Relaxed structures from a DFT study of interstitial N at the intrinsic stacking fault on (111) in Cu (Fm-3m)

They can include metastable forms and reference structures, such as a clean host or a free molecule. Learned potentials proposed many of the starting structures, and made any amorphous part.

A guest at one site (Cu132N), relaxed in r2SCAN:
133
Lattice="7.5852 -4.3793 0 0 8.7586 0 0 0 22.7193" pbc="T T T"
Cu 1.265 -0.73 2.049
Cu 0 1.46 2.049
Cu 6.32 3.649 2.049
Cu 5.055 -2.918 2.052
Cu 3.792 -0.729 2.053
Cu 6.32 -0.731 2.053
Cu 2.53 1.461 2.052
Cu 5.058 1.459 2.053
Cu 1.265 3.649 2.053
Cu 3.793 3.65 2.053
Cu 0 5.837 2.052
Cu 2.528 5.839 2.053
Cu 6.32 -3.649 4.1
Cu 2.527 -1.459 4.108
Cu 5.054 -1.458 4.113
Cu 1.266 0.731 4.1
Cu 3.796 0.731 4.113
Cu 6.321 0.726 4.113
Cu 0 2.918 4.108
Cu 2.531 2.921 4.113
Cu 5.058 2.92 4.108
Cu 1.264 5.106 4.113
Cu 3.79 5.111 4.113
Cu 0 7.297 4.1
Cu 3.786 -2.186 6.174
Cu 6.316 -2.19 6.16
Cu 0 0 6.15
Cu 2.53 0.004 6.16
Cu 5.057 0 6.18
Cu 1.269 2.189 6.16
Cu 3.8 2.194 6.174
Cu 6.324 2.186 6.16
Cu 0 4.371 6.174
Cu 2.528 4.379 6.18
Cu 5.055 4.384 6.16
Cu 1.261 6.565 6.16
Cu 5.039 -2.909 8.22
Cu 1.27 -0.733 8.201
Cu 3.785 -0.719 8.234
Cu 6.316 -0.742 8.234
Cu 0 1.467 8.201
Cu 2.547 1.47 8.22
Cu 5.07 1.461 8.234
Cu 1.27 3.637 8.234
Cu 6.315 3.646 8.201
Cu 3.8 3.66 8.234
Cu 0 5.818 8.22
Cu 2.515 5.84 8.234
Cu 6.239 -3.602 10.232
Cu 1.346 0.777 10.232
Cu 0 7.204 10.232
Cu 2.552 -1.473 10.3
Cu 5.047 -1.446 10.308
Cu 3.81 0.732 10.308
Cu 6.314 0.714 10.308
Cu 0 2.946 10.3
Cu 2.539 2.933 10.308
Cu 5.033 2.906 10.3
Cu 1.271 5.093 10.308
Cu 3.776 5.111 10.308
N 0 0 11.354
Cu 5.033 -2.906 12.409
Cu 3.81 -0.732 12.401
Cu 6.314 -0.714 12.401
Cu 5.047 1.446 12.401
Cu 2.552 1.473 12.409
Cu 3.776 3.647 12.401
Cu 1.271 3.665 12.401
Cu 0 5.812 12.409
Cu 2.539 5.825 12.401
Cu 1.346 -0.777 12.477
Cu 0 1.554 12.477
Cu 6.239 3.602 12.477
Cu 6.315 -3.646 14.508
Cu 2.547 -1.47 14.489
Cu 5.07 -1.461 14.475
Cu 1.27 0.733 14.508
Cu 3.785 0.719 14.475
Cu 6.316 0.742 14.475
Cu 0 2.941 14.489
Cu 2.515 2.918 14.475
Cu 5.039 2.909 14.489
Cu 1.27 5.121 14.475
Cu 3.8 5.098 14.475
Cu 0 7.292 14.508
Cu 3.8 -2.194 16.535
Cu 6.324 -2.186 16.549
Cu 2.53 -0.005 16.549
Cu 5.057 0 16.529
Cu 1.261 2.193 16.549
Cu 3.786 2.186 16.535
Cu 6.316 2.19 16.549
Cu 0 4.387 16.535
Cu 2.528 4.379 16.529
Cu 5.055 4.375 16.549
Cu 1.269 6.569 16.549
Cu 0 0 16.558
Cu 5.058 -2.92 18.601
Cu 1.266 -0.731 18.608
Cu 3.796 -0.732 18.596
Cu 6.321 -0.727 18.596
Cu 0 1.461 18.608
Cu 2.527 1.459 18.601
Cu 5.054 1.458 18.596
Cu 3.79 3.648 18.596
Cu 6.32 3.648 18.608
Cu 1.264 3.653 18.596
Cu 0 5.84 18.601
Cu 2.531 5.837 18.596
Cu 6.32 -3.649 20.66
Cu 2.53 -1.461 20.657
Cu 5.058 -1.46 20.656
Cu 1.265 0.73 20.66
Cu 3.792 0.729 20.656
Cu 6.32 0.731 20.656
Cu 0 2.922 20.657
Cu 2.528 2.92 20.656
Cu 5.055 2.918 20.657
Cu 1.265 5.11 20.656
Cu 3.793 5.108 20.656
Cu 0 7.298 20.66
Cu 3.793 -2.19 22.714
Cu 6.321 -2.189 22.714
Cu 0 0 22.714
Cu 2.529 0 22.714
Cu 5.057 0 22.714
Cu 1.264 2.19 22.714
Cu 3.793 2.19 22.714
Cu 6.321 2.189 22.714
Cu 0 4.379 22.714
Cu 2.528 4.379 22.714
Cu 5.056 4.379 22.714
Cu 1.264 6.568 22.714

A guest at one site (Cu132N), relaxed in r2SCAN:
133
Lattice="7.5852 -4.3793 0 0 8.7586 0 0 0 22.7193" pbc="T T T"
Cu 3.795 -2.19 -0.002
Cu 6.322 -2.188 0.006
Cu 0 0.001 0.006
Cu 2.529 -0.002 0.006
Cu 5.057 0.001 0.003
Cu 1.262 2.192 0.006
Cu 3.79 2.189 -0.002
Cu 6.319 2.191 0.006
Cu 0 4.383 -0.002
Cu 2.528 4.38 0.003
Cu 5.056 4.378 0.006
Cu 1.266 6.57 0.006
Cu 5.056 -2.919 2.058
Cu 1.263 -0.729 2.063
Cu 3.793 -0.732 2.059
Cu 6.323 -0.727 2.059
Cu 0 1.459 2.063
Cu 2.529 1.461 2.058
Cu 5.054 1.461 2.059
Cu 3.792 3.647 2.059
Cu 1.262 3.652 2.059
Cu 6.322 3.65 2.063
Cu 0 5.839 2.058
Cu 2.531 5.84 2.059
Cu 6.32 -3.649 4.119
Cu 2.529 -1.46 4.117
Cu 5.058 -1.46 4.115
Cu 1.265 0.731 4.119
Cu 3.791 0.73 4.115
Cu 6.321 0.732 4.115
Cu 0 2.921 4.117
Cu 2.527 2.919 4.115
Cu 5.056 2.92 4.117
Cu 1.264 5.111 4.115
Cu 3.794 5.109 4.115
Cu 0 7.299 4.119
Cu 3.793 -2.189 6.168
Cu 6.32 -2.187 6.176
Cu 0 0.001 6.173
Cu 2.53 0 6.176
Cu 5.057 0.001 6.171
Cu 1.265 2.192 6.176
Cu 3.792 2.19 6.168
Cu 6.319 2.189 6.176
Cu 0 4.38 6.168
Cu 2.528 4.38 6.171
Cu 5.055 4.379 6.176
Cu 1.265 6.568 6.176
Cu 5.052 -2.916 8.226
Cu 1.266 -0.731 8.229
Cu 3.797 -0.734 8.229
Cu 6.322 -0.723 8.229
Cu 0 1.463 8.229
Cu 2.533 1.463 8.226
Cu 5.051 1.459 8.229
Cu 3.788 3.646 8.229
Cu 6.319 3.649 8.229
Cu 1.262 3.656 8.229
Cu 0 5.835 8.226
Cu 2.534 5.838 8.229
Cu 6.315 -3.645 10.271
Cu 2.548 -1.471 10.288
Cu 5.069 -1.46 10.297
Cu 1.27 0.734 10.271
Cu 3.785 0.72 10.297
Cu 6.316 0.742 10.297
Cu 0 2.943 10.288
Cu 2.516 2.919 10.297
Cu 5.037 2.909 10.288
Cu 1.269 5.121 10.297
Cu 3.8 5.1 10.297
Cu 0 7.292 10.271
Cu 1.351 -0.78 12.3
Cu 0 1.561 12.3
Cu 6.233 3.6 12.3
Cu 5.034 -2.906 12.373
Cu 3.812 -0.733 12.381
Cu 6.314 -0.711 12.381
Cu 5.044 1.445 12.381
Cu 2.551 1.473 12.373
Cu 3.773 3.646 12.381
Cu 1.271 3.669 12.381
Cu 0 5.813 12.373
Cu 2.541 5.825 12.381
N 0 0.001 13.401
Cu 6.245 -3.605 14.534
Cu 2.553 -1.473 14.475
Cu 5.05 -1.447 14.471
Cu 3.806 0.73 14.471
Cu 6.313 0.719 14.471
Cu 1.339 0.774 14.534
Cu 0 2.949 14.475
Cu 2.534 2.932 14.471
Cu 5.032 2.906 14.475
Cu 1.271 5.098 14.471
Cu 3.779 5.109 14.471
Cu 0 7.212 14.534
Cu 3.797 -2.192 16.54
Cu 5.057 0.001 16.545
Cu 3.788 2.188 16.54
Cu 0 4.385 16.54
Cu 2.528 4.38 16.545
Cu 6.319 -2.176 16.555
Cu 0 0.001 16.579
Cu 2.541 -0.004 16.555
Cu 1.266 2.204 16.555
Cu 6.31 2.182 16.555
Cu 5.044 4.375 16.555
Cu 1.274 6.561 16.555
Cu 5.057 -2.919 18.609
Cu 1.268 -0.731 18.615
Cu 3.798 -0.734 18.605
Cu 6.322 -0.722 18.605
Cu 0 1.465 18.615
Cu 2.528 1.46 18.609
Cu 5.05 1.458 18.605
Cu 3.787 3.646 18.605
Cu 6.317 3.648 18.615
Cu 1.263 3.657 18.605
Cu 0 5.84 18.609
Cu 2.535 5.837 18.605
Cu 6.321 -3.649 20.671
Cu 2.531 -1.461 20.663
Cu 5.06 -1.459 20.664
Cu 1.264 0.73 20.671
Cu 3.791 0.728 20.664
Cu 6.319 0.733 20.664
Cu 0 2.923 20.663
Cu 2.525 2.92 20.664
Cu 5.054 2.919 20.663
Cu 1.266 5.112 20.664
Cu 3.794 5.107 20.664
Cu 0 7.3 20.671

A guest at one site (Cu132N), relaxed in r2SCAN:
133
Lattice="7.5852 -4.3793 0 0 8.7586 0 0 0 22.7193" pbc="T T T"
Cu 5.051 -2.916 2.038
Cu 7.582 -2.918 2.028
Cu 3.792 -0.73 2.034
Cu 6.314 -0.728 2.038
Cu 2.533 1.461 2.028
Cu 5.063 1.464 2.038
Cu 1.265 3.647 2.034
Cu 6.322 3.649 2.034
Cu 3.8 3.651 2.038
Cu 0.002 5.83 2.038
Cu 2.528 5.83 2.038
Cu 1.265 8.023 2.028
Cu 5.052 -1.458 4.104
Cu 7.574 -1.451 4.086
Cu 1.265 0.729 4.063
Cu 3.807 0.734 4.086
Cu 6.321 0.729 4.099
Cu 2.541 2.928 4.086
Cu 5.062 2.921 4.104
Cu 7.583 2.904 4.086
Cu 1.265 5.102 4.104
Cu 3.793 5.108 4.099
Cu 6.307 5.114 4.086
Cu 2.531 7.283 4.086
Cu 2.609 -0.048 6.105
Cu 1.265 2.282 6.105
Cu 7.505 4.332 6.105
Cu 6.298 -2.177 6.17
Cu 5.073 -0.002 6.175
Cu 7.578 0.013 6.175
Cu 3.817 2.202 6.17
Cu 6.313 2.175 6.175
Cu 2.536 4.392 6.175
Cu 5.041 4.378 6.175
Cu 1.265 6.54 6.17
Cu 3.801 6.554 6.175
N 1.265 0.729 7.222
Cu 7.502 -2.873 8.331
Cu 3.816 -0.744 8.267
Cu 6.311 -0.717 8.263
Cu 7.578 1.443 8.263
Cu 2.612 1.507 8.331
Cu 5.075 1.46 8.263
Cu 6.299 3.635 8.267
Cu 1.265 3.675 8.267
Cu 3.803 3.663 8.263
Cu 2.536 5.822 8.263
Cu 5.04 5.84 8.263
Cu 1.265 7.931 8.331
Cu 5.061 -1.463 10.339
Cu 6.321 0.729 10.345
Cu 5.054 2.917 10.339
Cu 1.265 5.112 10.339
Cu 3.793 5.108 10.345
Cu 7.582 -1.445 10.353
Cu 1.265 0.729 10.373
Cu 3.808 0.724 10.353
Cu 2.532 2.934 10.353
Cu 7.574 2.908 10.353
Cu 6.306 5.103 10.353
Cu 2.541 7.287 10.353
Cu 5.052 -2.916 12.418
Cu 7.582 -2.918 12.412
Cu 3.793 -0.731 12.414
Cu 6.315 -0.729 12.418
Cu 2.533 1.461 12.412
Cu 5.062 1.464 12.418
Cu 1.265 3.648 12.414
Cu 6.321 3.648 12.414
Cu 3.8 3.65 12.418
Cu 0.002 5.831 12.418
Cu 2.527 5.831 12.418
Cu 1.265 8.023 12.412
Cu 6.32 -3.649 14.471
Cu 5.055 -1.459 14.479
Cu 7.584 -1.46 14.471
Cu 1.265 0.729 14.472
Cu 3.795 0.73 14.471
Cu 6.321 0.729 14.479
Cu 2.531 2.919 14.471
Cu 5.06 2.92 14.479
Cu 1.265 5.105 14.479
Cu 3.793 5.108 14.479
Cu 0.001 7.296 14.471
Cu 2.529 7.296 14.471
Cu 6.32 -2.19 16.529
Cu 2.529 -0.001 16.527
Cu 5.056 0 16.532
Cu 1.265 2.189 16.527
Cu 3.794 2.189 16.529
Cu 6.323 2.189 16.532
Cu 0 4.376 16.532
Cu 2.529 4.376 16.532
Cu 5.059 4.379 16.532
Cu 1.265 6.566 16.529
Cu 3.791 6.569 16.532
Cu 0 8.757 16.527
Cu 5.056 -2.918 18.587
Cu 1.265 -0.73 18.581
Cu 3.793 -0.731 18.587
Cu 6.319 -0.732 18.587
Cu 0.001 1.458 18.581
Cu 2.528 1.458 18.581
Cu 5.058 1.461 18.587
Cu 1.265 3.649 18.587
Cu 3.796 3.648 18.587
Cu 6.321 3.648 18.587
Cu 0.002 5.836 18.587
Cu 2.527 5.836 18.587
Cu 6.321 -3.648 20.639
Cu 5.055 -1.459 20.647
Cu 7.584 -1.462 20.639
Cu 1.265 0.729 20.637
Cu 3.794 0.731 20.639
Cu 6.321 0.729 20.642
Cu 2.531 2.918 20.639
Cu 5.06 2.92 20.647
Cu 1.265 5.105 20.647
Cu 3.793 5.108 20.642
Cu 0.002 7.296 20.639
Cu 2.527 7.296 20.639
Cu 6.319 -2.189 22.699
Cu 0.001 -0.001 22.692
Cu 2.529 -0.001 22.692
Cu 5.056 0.002 22.699
Cu 7.584 -0.004 22.699
Cu 1.265 2.188 22.692
Cu 3.796 2.19 22.699
Cu 6.325 2.188 22.699
Cu 2.531 4.375 22.699
Cu 5.059 4.381 22.699
Cu 1.265 6.565 22.699
Cu 3.79 6.568 22.699

A guest at one site (Cu132N), relaxed in r2SCAN:
133
Lattice="7.5852 -4.3793 0 0 8.7586 0 0 0 22.7193" pbc="T T T"
N 1.264 0.729 1.028
Cu 7.504 -2.873 2.143
Cu 3.816 -0.744 2.078
Cu 6.312 -0.717 2.073
Cu 7.578 1.445 2.073
Cu 2.61 1.506 2.143
Cu 5.073 1.46 2.073
Cu 6.298 3.635 2.078
Cu 1.264 3.676 2.078
Cu 3.802 3.663 2.073
Cu 2.536 5.824 2.073
Cu 5.041 5.84 2.073
Cu 1.264 7.935 2.143
Cu 5.062 -1.463 4.144
Cu 6.321 0.729 4.149
Cu 5.052 2.916 4.144
Cu 1.264 5.114 4.144
Cu 3.793 5.109 4.149
Cu 7.583 -1.445 4.161
Cu 1.264 0.729 4.184
Cu 3.807 0.724 4.161
Cu 2.531 2.934 4.161
Cu 7.574 2.91 4.161
Cu 6.307 5.103 4.161
Cu 2.54 7.289 4.161
Cu 3.8 -2.193 6.21
Cu 6.322 -2.19 6.213
Cu 2.533 -0.003 6.219
Cu 5.063 -0.005 6.21
Cu 1.264 2.194 6.219
Cu 3.792 2.189 6.213
Cu 6.314 2.187 6.21
Cu 0.001 4.386 6.21
Cu 2.527 4.386 6.21
Cu 5.051 4.374 6.21
Cu 7.581 4.377 6.219
Cu 1.264 6.569 6.213
Cu 1.264 -0.73 8.272
Cu 3.795 -0.731 8.266
Cu 6.324 -0.73 8.267
Cu 0 1.459 8.272
Cu 2.528 1.459 8.272
Cu 5.056 1.457 8.267
Cu 7.584 1.462 8.267
Cu 3.79 3.649 8.267
Cu 6.319 3.648 8.266
Cu 1.264 3.651 8.266
Cu 2.53 5.841 8.267
Cu 5.058 5.836 8.267
Cu 2.53 -1.46 10.329
Cu 5.058 -1.461 10.324
Cu 1.264 0.729 10.328
Cu 3.794 0.728 10.329
Cu 6.321 0.729 10.328
Cu 0.001 2.921 10.329
Cu 2.528 2.921 10.329
Cu 5.056 2.918 10.324
Cu 7.583 2.919 10.329
Cu 1.264 5.11 10.324
Cu 3.793 5.109 10.328
Cu 6.32 5.107 10.329
Cu 5.056 -2.917 12.393
Cu 1.264 -0.73 12.392
Cu 3.794 -0.731 12.394
Cu 6.319 -0.731 12.393
Cu 0.001 1.459 12.392
Cu 2.528 1.459 12.392
Cu 5.058 1.462 12.393
Cu 3.795 3.648 12.393
Cu 6.32 3.648 12.394
Cu 1.264 3.651 12.394
Cu 0.002 5.837 12.393
Cu 2.527 5.837 12.393
Cu 6.32 -3.648 14.45
Cu 5.055 -1.459 14.457
Cu 7.584 -1.46 14.45
Cu 1.264 0.729 14.451
Cu 3.793 0.731 14.45
Cu 6.321 0.729 14.452
Cu 2.53 2.919 14.45
Cu 5.059 2.92 14.457
Cu 1.264 5.107 14.457
Cu 3.793 5.109 14.452
Cu 0.001 7.297 14.45
Cu 2.527 7.297 14.45
Cu 6.319 -2.189 16.509
Cu 0 0 16.502
Cu 2.528 0 16.502
Cu 5.056 0.002 16.508
Cu 7.584 -0.003 16.508
Cu 1.264 2.189 16.502
Cu 3.795 2.191 16.509
Cu 6.324 2.189 16.508
Cu 2.53 4.376 16.508
Cu 5.058 4.382 16.508
Cu 1.264 6.566 16.509
Cu 3.79 6.568 16.508
Cu 5.051 -2.915 18.566
Cu 7.581 -2.918 18.557
Cu 3.792 -0.73 18.563
Cu 6.314 -0.728 18.566
Cu 2.532 1.462 18.557
Cu 5.063 1.464 18.566
Cu 1.264 3.648 18.563
Cu 6.322 3.649 18.563
Cu 3.8 3.652 18.566
Cu 0.001 5.831 18.566
Cu 2.527 5.831 18.566
Cu 1.264 8.024 18.557
Cu 5.052 -1.457 20.632
Cu 7.574 -1.451 20.615
Cu 1.264 0.729 20.592
Cu 3.807 0.735 20.615
Cu 6.321 0.729 20.627
Cu 2.54 2.929 20.615
Cu 5.062 2.922 20.632
Cu 7.583 2.904 20.615
Cu 1.264 5.103 20.632
Cu 3.793 5.109 20.627
Cu 6.307 5.114 20.615
Cu 2.531 7.284 20.615
Cu 2.61 -0.047 22.633
Cu 1.264 2.283 22.633
Cu 7.504 4.332 22.633
Cu 6.298 -2.176 22.698
Cu 5.073 -0.001 22.703
Cu 7.578 0.014 22.703
Cu 3.816 2.203 22.698
Cu 6.312 2.176 22.703
Cu 2.536 4.394 22.703
Cu 5.041 4.378 22.703
Cu 1.264 6.541 22.698
Cu 3.802 6.555 22.703
